Relaxed structures: LaRu2Si2N

The amount of Ge in LaRu2Si2N was varied, by putting it in place of one Si atom in cells of 54, 30 and 12 atoms. In each cell the atoms and the lattice relaxed.

LaRu2Si2N (I4/mmm), relaxed in PBEsol (our DFT code):
{"group": "I4/mmm", "cell": {"a": 4.063, "c": 11.481}, "sites": [["La", "2a", 0, 0, 0], ["N", "2b", 0, 0, 0.5], ["Ru", "4d", 0, 0.5, 0.25], ["Si", "4e", 0, 0, 0.3491]]}

LaRu2Si2N (I4/mmm), relaxed in SCAN+rVV10 (VASP):
{"group": "I4/mmm", "cell": {"a": 4.09, "c": 11.356}, "sites": [["La", "2a", 0, 0, 0], ["N", "2b", 0, 0, 0.5], ["Ru", "4d", 0, 0.5, 0.25], ["Si", "4e", 0, 0, 0.3479]]}

LaRu2Si2N (I4/mmm), relaxed in HSE06 (our DFT code):
{"group": "I4/mmm", "cell": {"a": 4.11, "c": 11.246}, "sites": [["La", "2a", 0, 0, 0], ["N", "2b", 0, 0, 0.5], ["Ru", "4d", 0, 0.5, 0.25], ["Si", "4e", 0, 0, 0.3461]]}

LaRu2Si2N (I4/mmm), relaxed in HISS (our DFT code):
{"group": "I4/mmm", "cell": {"a": 4.113, "c": 11.112}, "sites": [["La", "2a", 0, 0, 0], ["N", "2b", 0, 0, 0.5], ["Ru", "4d", 0, 0.5, 0.25], ["Si", "4e", 0, 0, 0.3452]]}

Ge substituting for Si in LaRu2Si2N (I4/mmm), 5.56% Ge, relaxed in r2SCAN (our DFT code):
{"group": "I4mm", "cell": {"a": 12.307, "c": 11.479}, "sites": [["Ge", "2a", 0, 0, 0.3205], ["La", "2a", 0, 0, 0.6684], ["La", "8c", 0.1663, 0.1663, 0.1647], ["La", "8d", 0, 0.3328, 0.6674], ["N", "2a", 0, 0, 0.1589], ["N", "8c", 0.1695, 0.1695, 0.6672], ["N", "8d", 0, 0.3312, 0.1667], ["Ru", "4b", 0, 0.5, 0.4166], ["Ru", "8d", 0, 0.1674, 0.914], ["Ru", "8d", 0, 0.1697, 0.4204], ["Ru", "16e", 0.1665, 0.3335, 0.9172], ["Si", "2a", 0, 0, 0.0089], ["Si", "8c", 0.1673, 0.1673, 0.5162], ["Si", "8c", 0.1675, 0.1675, 0.8182], ["Si", "8d", 0, 0.3333, 0.015], ["Si", "8d", 0, 0.3336, 0.3183]]}

Ge substituting for Si in LaRu2Si2N (I4/mmm), 5.56% Ge, relaxed in PBEsol (our DFT code):
{"group": "I4mm", "cell": {"a": 12.193, "c": 11.526}, "sites": [["Ge", "2a", 0, 0, 0.3192], ["La", "2a", 0, 0, 0.6682], ["La", "8c", 0.1664, 0.1664, 0.1646], ["La", "8d", 0, 0.3329, 0.6674], ["N", "2a", 0, 0, 0.1591], ["N", "8c", 0.1695, 0.1695, 0.6673], ["N", "8d", 0, 0.3313, 0.1667], ["Ru", "4b", 0, 0.5, 0.4166], ["Ru", "8d", 0, 0.1675, 0.9141], ["Ru", "8d", 0, 0.1696, 0.4204], ["Ru", "16e", 0.1665, 0.3335, 0.4172], ["Si", "2a", 0, 0, 0.0098], ["Si", "8c", 0.1673, 0.1673, 0.5171], ["Si", "8c", 0.1675, 0.1675, 0.8173], ["Si", "8d", 0, 0.3333, 0.016], ["Si", "8d", 0, 0.3336, 0.3174]]}

Ge substituting for Si in LaRu2Si2N (I4/mmm), 5.56% Ge, relaxed in HSE06 (our DFT code):
{"group": "I4mm", "cell": {"a": 12.314, "c": 11.331}, "sites": [["Ge", "2a", 0, 0, 0.3219], ["La", "2a", 0, 0, 0.669], ["La", "8c", 0.1667, 0.1667, 0.1644], ["La", "8d", 0, 0.3326, 0.6676], ["N", "2a", 0, 0, 0.1588], ["N", "8c", 0.17, 0.17, 0.6672], ["N", "8d", 0, 0.331, 0.1667], ["Ru", "4b", 0, 0.5, 0.4166], ["Ru", "8d", 0, 0.1674, 0.9139], ["Ru", "8d", 0, 0.1697, 0.4206], ["Ru", "16e", 0.1664, 0.3335, 0.9172], ["Si", "2a", 0, 0, 0.0071], ["Si", "8c", 0.1673, 0.1673, 0.5146], ["Si", "8c", 0.1675, 0.1675, 0.8199], ["Si", "8d", 0, 0.3332, 0.0133], ["Si", "8d", 0, 0.3336, 0.3199]]}

Ge substituting for Si in LaRu2Si2N (I4/mmm), 5.56% Ge, relaxed in HISS (our DFT code):
{"group": "I4mm", "cell": {"a": 12.321, "c": 11.198}, "sites": [["Ge", "2a", 0, 0, 0.3225], ["La", "2a", 0, 0, 0.6697], ["La", "8c", 0.1667, 0.1667, 0.1643], ["La", "8d", 0, 0.3327, 0.6678], ["N", "2a", 0, 0, 0.1587], ["N", "8c", 0.17, 0.17, 0.6673], ["N", "8d", 0, 0.3311, 0.1666], ["Ru", "4b", 0, 0.5, 0.4165], ["Ru", "8d", 0, 0.1674, 0.9139], ["Ru", "8d", 0, 0.1695, 0.4204], ["Ru", "16e", 0.1664, 0.3335, 0.4172], ["Si", "2a", 0, 0, 0.0062], ["Si", "8c", 0.1673, 0.1673, 0.5137], ["Si", "8c", 0.1675, 0.1675, 0.8208], ["Si", "8d", 0, 0.3333, 0.0124], ["Si", "8d", 0, 0.3335, 0.3208]]}

Ge substituting for Si in LaRu2Si2N (I4/mmm), 10% Ge, relaxed in r2SCAN (our DFT code):
{"group": "I4", "cell": {"a": 9.188, "c": 11.49}, "sites": [["Ge", "2a", 0, 0, 0.8551], ["La", "2a", 0, 0, 0.2018], ["La", "8c", 0.098, 0.7007, 0.6989], ["N", "2a", 0, 0, 0.6925], ["N", "8c", 0.1067, 0.6893, 0.2005], ["Ru", "4b", 0, 0.5, 0.4509], ["Ru", "8c", 0.1002, 0.2005, 0.4461], ["Ru", "8c", 0.1013, 0.2035, 0.9555], ["Si", "2a", 0, 0, 0.5418], ["Si", "8c", 0.1006, 0.6982, 0.3513], ["Si", "8c", 0.1014, 0.6983, 0.0495]]}

Ge substituting for Si in LaRu2Si2N (I4/mmm), 10% Ge, relaxed in PBEsol (our DFT code):
{"group": "I4", "cell": {"a": 9.098, "c": 11.545}, "sites": [["Ge", "2a", 0, 0, 0.8535], ["La", "2a", 0, 0, 0.2012], ["La", "8c", 0.0983, 0.7005, 0.6986], ["N", "2a", 0, 0, 0.6927], ["N", "8c", 0.1057, 0.6902, 0.2005], ["Ru", "4b", 0, 0.5, 0.4509], ["Ru", "8c", 0.1003, 0.2007, 0.4465], ["Ru", "8c", 0.1012, 0.2035, 0.9553], ["Si", "2a", 0, 0, 0.543], ["Si", "8c", 0.1005, 0.6983, 0.3504], ["Si", "8c", 0.1014, 0.6984, 0.0505]]}

Ge substituting for Si in LaRu2Si2N (I4/mmm), 10% Ge, relaxed in HSE06 (our DFT code):
{"group": "I4", "cell": {"a": 9.203, "c": 11.315}, "sites": [["Ge", "2a", 0, 0, 0.8569], ["La", "2a", 0, 0, 0.2021], ["La", "8c", 0.0971, 0.7002, 0.6989], ["N", "2a", 0, 0, 0.6924], ["N", "8c", 0.108, 0.6866, 0.2005], ["Ru", "4b", 0, 0.5, 0.4509], ["Ru", "8c", 0.1002, 0.2004, 0.4456], ["Ru", "8c", 0.1013, 0.2034, 0.956], ["Si", "2a", 0, 0, 0.5396], ["Si", "8c", 0.1007, 0.6981, 0.353], ["Si", "8c", 0.1016, 0.698, 0.0478]]}

Ge substituting for Si in LaRu2Si2N (I4/mmm), 10% Ge, relaxed in HISS (our DFT code):
{"group": "I4", "cell": {"a": 9.209, "c": 11.18}, "sites": [["Ge", "2a", 0, 0, 0.8577], ["La", "2a", 0, 0, 0.2025], ["La", "8c", 0.0973, 0.7003, 0.699], ["N", "2a", 0, 0, 0.6924], ["N", "8c", 0.1081, 0.6874, 0.2004], ["Ru", "4b", 0, 0.5, 0.4508], ["Ru", "8c", 0.1001, 0.2003, 0.4457], ["Ru", "8c", 0.1013, 0.2033, 0.9558], ["Si", "2a", 0, 0, 0.5387], ["Si", "8c", 0.1006, 0.6982, 0.3539], ["Si", "8c", 0.1015, 0.698, 0.0468]]}

Ge substituting for Si in LaRu2Si2N (I4/mmm), 25% Ge, relaxed in r2SCAN (our DFT code):
12
Lattice="-4.1113 4.1113 0 -4.106 -4.106 0 2.053 2.053 5.8163" pbc="T T T"
La -4.109 0.003 0.02
La 0 0 0.018
N -2.053 -2.053 0.072
Si -2.056 2.056 1.738
Si -2.053 -2.053 1.795
Ru -4.116 -2.018 2.884
Ru -6.13 -0.004 2.884
Ru -2.088 0.01 2.884
Ru -4.102 2.023 2.884
Ge 0 0 4.035
Si -4.109 0.003 4.062
N -4.109 0.003 5.806

Ge substituting for Si in LaRu2Si2N (I4/mmm), 25% Ge, relaxed in PBEsol (our DFT code):
12
Lattice="-4.0697 4.0697 0 -4.0654 -4.0654 0 2.0327 2.0327 5.8455" pbc="T T T"
La -4.068 0.002 0.028
La 0 0 0.025
N -2.033 -2.033 0.07
Si -2.035 2.035 1.732
Si -2.033 -2.033 1.79
Ru -4.076 -2 2.896
Ru -6.069 -0.006 2.896
Ru -2.066 0.01 2.896
Ru -4.059 2.004 2.896
Si -4.068 0.002 4.093
Ge 0 0 4.071
N -4.068 0.002 5.833

Ge substituting for Si in LaRu2Si2N (I4/mmm), 25% Ge, relaxed in SCAN+rVV10 (VASP):
12
Lattice="-4.0907 4.0907 0 -4.0903 -4.0903 0 2.0451 2.0451 5.7868" pbc="T T T"
La -4.09 0 0.017
La 0 0 0.019
N -2.045 -2.045 0.069
Si -2.045 2.045 1.731
Si -2.045 -2.045 1.785
Ru -4.098 -2.009 2.871
Ru -6.099 -0.008 2.871
Ru -2.082 0.008 2.871
Ru -4.083 2.009 2.871
Si -4.09 0 4.047
Ge 0 0 4.002
N -4.09 0 5.781

Ge substituting for Si in LaRu2Si2N (I4/mmm), 25% Ge, relaxed in HSE06 (our DFT code):
12
Lattice="-4.1173 4.1173 0 -4.1112 -4.1112 0 2.0556 2.0556 5.7355" pbc="T T T"
La -4.114 0.003 0.02
La 0 0 0.016
N -2.056 -2.056 0.072
Si -2.059 2.059 1.734
Si -2.056 -2.056 1.791
Ru -4.121 -2.02 2.843
Ru -6.137 -0.004 2.843
Ru -2.091 0.01 2.843
Ru -4.107 2.026 2.843
Si -4.114 0.003 3.986
Ge 0 0 3.961
N -4.114 0.003 5.725

Ge substituting for Si in LaRu2Si2N (I4/mmm), 25% Ge, relaxed in HISS (our DFT code):
12
Lattice="-4.1186 4.1186 0 -4.1129 -4.1129 0 2.0564 2.0564 5.6689" pbc="T T T"
La -4.116 0.003 0.016
La 0 0 0.009
N -2.056 -2.056 0.072
Si -2.059 2.059 1.724
Si -2.056 -2.056 1.781
Ru -4.122 -2.022 2.812
Ru -6.14 -0.004 2.812
Ru -2.091 0.01 2.812
Ru -4.109 2.028 2.812
Si -4.116 0.003 3.93
Ge 0 0 3.906
N -4.116 0.003 5.66
